Relaxed crystal structures

Al4(P2S6)3 (C2), relaxed in HSE06+D3:
{"group": "C2", "cell": {"a": 17.376, "b": 10.036, "c": 6.547, "beta": 107.21}, "sites": [["Al", "2a", 0, 0, 0], ["Al", "2a", 0, 0.3497, 0], ["Al", "4c", 0.1743, 0.5227, 0.0012], ["P", "4c", 0.0156, 0.6829, 0.1719], ["P", "4c", 0.1457, 0.1767, 0.8295], ["P", "4c", 0.1883, 0.1881, 0.1728], ["S", "4c", 0.0816, 0.8476, 0.2576], ["S", "4c", 0.077, 0.015, 0.7511], ["S", "4c", 0.0785, 0.1783, 0.2378], ["S", "4c", 0.086, 0.5124, 0.2381], ["S", "4c", 0.0872, 0.6726, 0.7514], ["S", "4c", 0.0849, 0.3566, 0.7618], ["S", "4c", 0.2473, 0.3596, 0.2519], ["S", "4c", 0.2471, 0.1806, 0.7446], ["S", "4c", 0.2484, 0.5202, 0.7446]]}

Al2CS (P-3m1), relaxed in HSE06+D3:
{"group": "P-3m1", "cell": {"a": 3.459, "c": 11.453}, "sites": [["Al", "2d", "1/3", "2/3", 0.0774], ["Al", "2d", "2/3", "1/3", 0.2719], ["C", "2d", "2/3", "1/3", 0.1056], ["S", "2d", "1/3", "2/3", 0.3662]]}

AlS (R-3m), relaxed in HSE06+D3:
{"group": "R-3m", "cell": {"a": 3.534, "c": 23.247}, "sites": [["Al", "6c", 0, 0, 0.0551], ["S", "6c", 0, 0, 0.767]]}

Al4GeP4S (P3m1), relaxed in HSE06+D3:
{"group": "P3m1", "cell": {"a": 3.761, "c": 16.613}, "sites": [["Ge", "1a", 0, 0, 0], ["P", "1b", "1/3", "2/3", 0.0667], ["Al", "1b", "1/3", "2/3", 0.2062], ["P", "1c", "2/3", "1/3", 0.2568], ["Al", "1c", "2/3", "1/3", 0.3962], ["P", "1a", 0, 0, 0.4472], ["Al", "1a", 0, 0, 0.5866], ["P", "1b", "1/3", "2/3", 0.6377], ["Al", "1b", "1/3", "2/3", 0.7767], ["S", "1c", "2/3", "1/3", 0.8266]]}

B3P2S (R-3m), relaxed in HSE06+D3:
{"group": "R-3m", "cell": {"a": 3.134, "c": 50.678}, "sites": [["B", "6c", 0, 0, 0.0172], ["P", "6c", 0, 0, 0.3632], ["B", "6c", 0, 0, 0.4018], ["P", "6c", 0, 0, 0.7475], ["B", "6c", 0, 0, 0.7855], ["S", "6c", 0, 0, 0.1345]]}

Al8C5S2 (R-3m), relaxed in HSE06+D3:
{"group": "R-3m", "cell": {"a": 3.382, "c": 59.182}, "sites": [["C", "3a", 0, 0, 0], ["Al", "6c", 0, 0, 0.6831], ["C", "6c", 0, 0, 0.7152], ["Al", "6c", 0, 0, 0.0539], ["Al", "6c", 0, 0, 0.7509], ["C", "6c", 0, 0, 0.0898], ["Al", "6c", 0, 0, 0.122], ["S", "6c", 0, 0, 0.8075]]}

PdPS (Pbcn), relaxed in HSE06+D3:
{"group": "Pbcn", "cell": {"a": 13.029, "b": 5.628, "c": 5.646}, "sites": [["Pd", "8d", 0.1157, 0.2521, 0.1585], ["P", "8d", 0.4174, 0.1297, 0.2807], ["S", "8d", 0.3456, 0.3638, 0.0445]]}

NiPS (Pbcn), relaxed in HSE06+D3:
{"group": "Pbcn", "cell": {"a": 12.341, "b": 5.369, "c": 5.399}, "sites": [["Ni", "8d", 0.122, 0.2499, 0.1484], ["P", "8d", 0.4126, 0.1216, 0.278], ["S", "8d", 0.3449, 0.3737, 0.0228]]}

Pd3P4S2 (P21/c), relaxed in HSE06+D3:
{"group": "P2_1/c", "cell": {"a": 9.391, "b": 5.696, "c": 5.716, "beta": 98.2}, "sites": [["Pd", "2a", 0, 0, 0], ["Pd", "4e", 0.3149, 0.9981, 0.8826], ["P", "4e", 0.0403, 0.8745, 0.3823], ["P", "4e", 0.2723, 0.8783, 0.4951], ["S", "4e", 0.3655, 0.116, 0.2789]]}

PtPS (Pbcn), relaxed in rev-vdW-DF2:
{"group": "Pbcn", "cell": {"a": 13.931, "b": 5.671, "c": 5.695}, "sites": [["Pt", "8d", 0.1094, 0.2527, 0.1612], ["P", "8d", 0.4206, 0.131, 0.2848], ["S", "8d", 0.3486, 0.3654, 0.0473]]}

Pd3P4S2 (Pbca), relaxed in HSE06+D3:
{"group": "Pbca", "cell": {"a": 18.649, "b": 5.693, "c": 5.711}, "sites": [["Pd", "4a", 0, 0, 0], ["Pd", "8c", 0.1582, 0.9975, 0.8105], ["P", "8c", 0.0202, 0.8746, 0.3729], ["P", "8c", 0.1355, 0.8779, 0.4334], ["S", "8c", 0.1831, 0.1146, 0.196]]}

AlSi8S (P-3m1), relaxed in HSE06+D3:
{"group": "P-3m1", "cell": {"a": 3.778, "c": 32.259}, "sites": [["Si", "2c", 0, 0, 0.0361], ["Si", "2d", "1/3", "2/3", 0.0606], ["Si", "2d", "1/3", "2/3", 0.1329], ["Si", "2d", "2/3", "1/3", 0.1574], ["Si", "2d", "2/3", "1/3", 0.2296], ["Si", "2c", 0, 0, 0.2541], ["Si", "2c", 0, 0, 0.3264], ["Si", "2d", "1/3", "2/3", 0.351], ["Al", "2d", "1/3", "2/3", 0.4257], ["S", "2d", "2/3", "1/3", 0.4534]]}

AlSi8S (P-3m1), relaxed in rev-vdW-DF2:
{"group": "P-3m1", "cell": {"a": 3.822, "c": 32.75}, "sites": [["Si", "2c", 0, 0, 0.036], ["Si", "2d", "1/3", "2/3", 0.0605], ["Si", "2d", "1/3", "2/3", 0.1326], ["Si", "2d", "2/3", "1/3", 0.1571], ["Si", "2d", "2/3", "1/3", 0.2292], ["Si", "2c", 0, 0, 0.2536], ["Si", "2c", 0, 0, 0.3257], ["Si", "2d", "1/3", "2/3", 0.3502], ["Al", "2d", "1/3", "2/3", 0.4246], ["S", "2d", "2/3", "1/3", 0.4526]]}

Al2Si13P2S2 (P-4m2), relaxed in HSE06+D3:
{"group": "P-4m2", "cell": {"a": 3.769, "c": 26.634}, "sites": [["Si", "1a", 0, 0, 0], ["Si", "2g", 0, 0.5, 0.051], ["Si", "2f", 0.5, 0.5, 0.102], ["Si", "2g", 0, 0.5, 0.847], ["Si", "2e", 0, 0, 0.204], ["Si", "2g", 0, 0.5, 0.2549], ["Si", "2f", 0.5, 0.5, 0.3057], ["P", "2g", 0, 0.5, 0.6457], ["Al", "2e", 0, 0, 0.4099], ["S", "2g", 0, 0.5, 0.4517]]}

AlSi7P2 (P-3m1), relaxed in rev-vdW-DF2:
{"group": "P-3m1", "cell": {"a": 3.798, "c": 32.793}, "sites": [["Si", "2c", 0, 0, 0.036], ["Si", "2d", "1/3", "2/3", 0.0609], ["Si", "2d", "1/3", "2/3", 0.1328], ["Si", "2d", "2/3", "1/3", 0.1576], ["Si", "2d", "2/3", "1/3", 0.2296], ["Si", "2c", 0, 0, 0.2546], ["Al", "2c", 0, 0, 0.3295], ["P", "2d", "1/3", "2/3", 0.3568], ["Si", "2d", "1/3", "2/3", 0.4256], ["P", "2d", "2/3", "1/3", 0.4536]]}

Pd5P8S2 (P21/c), relaxed in rev-vdW-DF2:
{"group": "P2_1/c", "cell": {"a": 15.524, "b": 5.83, "c": 5.846, "beta": 98.52}, "sites": [["Pd", "2a", 0, 0, 0], ["Pd", "4e", 0.1909, 0.0007, 0.2648], ["Pd", "4e", 0.3829, 0.0022, 0.5299], ["P", "4e", 0.0242, 0.8738, 0.6368], ["P", "4e", 0.1669, 0.8731, 0.6277], ["P", "4e", 0.2152, 0.1257, 0.9016], ["P", "4e", 0.3584, 0.1224, 0.8971], ["S", "4e", 0.4151, 0.883, 0.1585]]}

Al8C5S2 (P-3m1), relaxed in rev-vdW-DF2:
{"group": "P-3m1", "cell": {"a": 3.421, "c": 20.152}, "sites": [["C", "1a", 0, 0, 0], ["Al", "2d", "1/3", "2/3", 0.0493], ["C", "2d", "1/3", "2/3", 0.1454], ["Al", "2d", "2/3", "1/3", 0.1622], ["Al", "2d", "1/3", "2/3", 0.2521], ["C", "2d", "2/3", "1/3", 0.2687], ["Al", "2d", "2/3", "1/3", 0.3645], ["S", "2d", "1/3", "2/3", 0.4206]]}
